Relaxed surfaces of CaBaO4 (P21/c)

Miller indices refer to the conventional cell with roughly a = 5.8 Å, b = 5.5 Å, c = 5.5 Å, beta = 91.5°. A slab's termination, or an adsorbate's site, needn't be the most stable one. Unless it was free, the lattice is the bulk crystal's, which may come from another functional.

A (100) slab (4 Ba, 4 Ca and 16 O atoms), relaxed in r2SCAN with the first 12 atoms held:
24
Lattice="5.415 0 0 0 5.5263 0 0 0 25.8834" pbc="T T F"
O 2.635 0.503 11.322
O 5.342 2.261 11.322
Ca 0.371 0 11.641
Ca 3.079 2.763 11.641
O 0.815 3.266 11.959
O 3.523 5.024 11.959
O 0.589 0.045 13.924
O 3.296 2.718 13.924
Ba 3.264 0 14.653
Ba 0.557 2.763 14.653
O 3.233 2.808 15.381
O 0.525 5.481 15.381
O 2.89 2.803 7.908
O 0.183 5.486 7.908
Ba 2.893 0.023 8.688
Ba 0.186 2.74 8.688
O 2.872 2.833 9.387
O 0.165 5.457 9.387
O 2.939 0.503 17.415
O 0.232 2.26 17.415
Ca 0.682 0.009 17.615
Ca 3.389 2.755 17.615
O 1.181 3.325 17.814
O 3.888 4.964 17.814
